Relaxed structures: HfPd4Au4

Films of HfPd4Au4 with (001) faces were cut to different thicknesses. Each has the bulk's composition, and bare surfaces. Indices refer to the conventional cell of the ordered crystal (I4/mmm). The in-plane lattice was held at the bulk's, and all atoms relaxed.

HfPd4Au4 (I4/mmm), relaxed in PBEsol (GPAW):
{"group": "I4/mmm", "cell": {"a": 8.643, "c": 3.903}, "sites": [["Au", "8i", 0, 0.3294, 0], ["Hf", "2a", 0, 0, 0], ["Pd", "8h", 0.1619, 0.1619, 0.5]]}

The (001) surface of HfPd4Au4 (I4/mmm), 3.9 Å film, relaxed in r2SCAN (VASP):
18
Lattice="8.7262 0 0 0 8.7262 0 0 0 14.9432" pbc="T T F"
Pd 1.485 1.485 6.508
Au 4.363 1.496 6.488
Pd 7.241 1.485 6.508
Au 1.496 4.363 6.488
Au 7.23 4.363 6.488
Pd 1.485 7.241 6.508
Au 4.363 7.23 6.488
Pd 7.241 7.241 6.508
Hf 4.363 4.363 6.997
Hf 0 0 7.946
Pd 2.878 2.878 8.435
Pd 5.848 2.878 8.435
Pd 2.878 5.848 8.435
Pd 5.848 5.848 8.435
Au 2.867 0 8.455
Au 5.859 0 8.455
Au 0 2.867 8.455
Au 0 5.859 8.455

The (001) surface of HfPd4Au4 (I4/mmm), 3.9 Å film, relaxed in PBEsol (GPAW):
18
Lattice="8.6425 0 0 0 8.6425 0 0 0 14.9432" pbc="T T F"
Pd 1.469 1.469 6.521
Au 4.321 1.465 6.479
Pd 7.173 1.469 6.521
Au 1.465 4.321 6.479
Au 7.178 4.321 6.479
Pd 1.469 7.173 6.521
Au 4.321 7.178 6.479
Pd 7.173 7.173 6.521
Hf 4.321 4.321 6.93
Hf 0 0 8.013
Pd 2.852 2.852 8.422
Pd 5.791 2.852 8.422
Pd 2.852 5.791 8.422
Pd 5.791 5.791 8.422
Au 2.856 0 8.465
Au 5.786 0 8.465
Au 0 2.856 8.465
Au 0 5.786 8.465

The (001) surface of HfPd4Au4 (I4/mmm), 5.8 Å film, relaxed in r2SCAN (VASP):
27
Lattice="8.7262 0 0 0 8.7262 0 0 0 16.8865" pbc="T T F"
Pd 1.431 1.431 6.533
Pd 7.295 1.431 6.533
Au 4.363 1.497 6.469
Au 1.497 4.363 6.469
Au 7.229 4.363 6.469
Au 4.363 7.229 6.469
Pd 1.431 7.295 6.533
Pd 7.295 7.295 6.533
Hf 4.363 4.363 6.724
Hf 0 0 8.443
Au 2.873 0 8.443
Au 5.853 0 8.443
Au 0 2.873 8.443
Pd 2.926 2.926 8.443
Pd 5.8 2.926 8.443
Pd 2.926 5.8 8.443
Pd 5.8 5.8 8.443
Au 0 5.853 8.443
Hf 4.363 4.363 10.162
Pd 1.431 1.431 10.353
Pd 7.295 1.431 10.353
Au 4.363 1.497 10.417
Au 1.497 4.363 10.417
Au 7.229 4.363 10.417
Au 4.363 7.229 10.417
Pd 1.431 7.295 10.353
Pd 7.295 7.295 10.353

The (001) surface of HfPd4Au4 (I4/mmm), 5.8 Å film, relaxed in PBEsol (GPAW):
27
Lattice="8.6425 0 0 0 8.6425 0 0 0 16.8865" pbc="T T F"
Pd 1.424 1.424 6.528
Pd 7.218 1.424 6.528
Au 4.321 1.469 6.474
Au 1.469 4.321 6.474
Au 7.173 4.321 6.474
Pd 1.424 7.218 6.528
Au 4.321 7.173 6.474
Pd 7.218 7.218 6.528
Hf 4.321 4.321 6.702
Hf 0 0 8.443
Au 2.844 0 8.443
Au 5.798 0 8.443
Au 0 2.844 8.443
Pd 2.893 2.893 8.443
Pd 5.749 2.893 8.443
Pd 2.893 5.749 8.443
Pd 5.749 5.749 8.443
Au 0 5.798 8.443
Hf 4.321 4.321 10.184
Pd 1.424 1.424 10.359
Pd 7.218 1.424 10.359
Au 4.321 1.469 10.412
Au 1.469 4.321 10.412
Au 7.173 4.321 10.412
Pd 1.424 7.218 10.359
Au 4.321 7.173 10.412
Pd 7.218 7.218 10.359

The (001) surface of HfPd4Au4 (I4/mmm), 7.8 Å film, relaxed in r2SCAN (VASP):
36
Lattice="8.7262 0 0 0 8.7262 0 0 0 18.8297" pbc="T T F"
Pd 1.442 1.442 6.543
Pd 7.284 1.442 6.543
Au 4.363 1.473 6.485
Au 1.473 4.363 6.485
Au 7.253 4.363 6.485
Pd 1.442 7.284 6.543
Au 4.363 7.253 6.485
Pd 7.284 7.284 6.543
Hf 4.363 4.363 6.765
Hf 0 0 8.269
Au 2.866 0 8.446
Au 5.86 0 8.446
Au 0 2.866 8.446
Pd 2.948 2.948 8.409
Pd 5.778 2.948 8.409
Pd 2.948 5.778 8.409
Pd 5.778 5.778 8.409
Au 0 5.86 8.446
Pd 1.415 1.415 10.421
Pd 7.312 1.415 10.421
Au 4.363 1.497 10.384
Au 1.497 4.363 10.384
Au 7.23 4.363 10.384
Au 4.363 7.23 10.384
Pd 1.415 7.312 10.421
Pd 7.312 7.312 10.421
Hf 4.363 4.363 10.561
Hf 0 0 12.065
Au 2.89 0 12.345
Au 5.836 0 12.345
Au 0 2.89 12.345
Pd 2.921 2.921 12.286
Pd 5.805 2.921 12.286
Au 0 5.836 12.345
Pd 2.921 5.805 12.286
Pd 5.805 5.805 12.286

The (001) surface of HfPd4Au4 (I4/mmm), 7.8 Å film, relaxed in PBEsol (GPAW):
36
Lattice="8.6425 0 0 0 8.6425 0 0 0 18.8297" pbc="T T F"
Pd 1.432 1.432 6.535
Pd 7.211 1.432 6.535
Au 4.321 1.452 6.482
Au 1.452 4.321 6.482
Au 7.191 4.321 6.482
Pd 1.432 7.211 6.535
Au 4.321 7.191 6.482
Pd 7.211 7.211 6.535
Hf 4.321 4.321 6.725
Hf 0 0 8.301
Au 2.839 0 8.447
Au 5.804 0 8.447
Au 0 2.839 8.447
Pd 2.914 2.914 8.407
Pd 5.729 2.914 8.407
Pd 2.914 5.729 8.407
Pd 5.729 5.729 8.407
Au 0 5.804 8.447
Pd 1.407 1.407 10.422
Pd 7.235 1.407 10.422
Au 4.321 1.482 10.383
Au 1.482 4.321 10.383
Au 7.16 4.321 10.383
Pd 1.407 7.235 10.422
Au 4.321 7.16 10.383
Pd 7.235 7.235 10.422
Hf 4.321 4.321 10.529
Hf 0 0 12.105
Au 2.87 0 12.348
Au 5.773 0 12.348
Au 0 2.87 12.348
Pd 2.889 2.889 12.294
Pd 5.753 2.889 12.294
Au 0 5.773 12.348
Pd 2.889 5.753 12.294
Pd 5.753 5.753 12.294
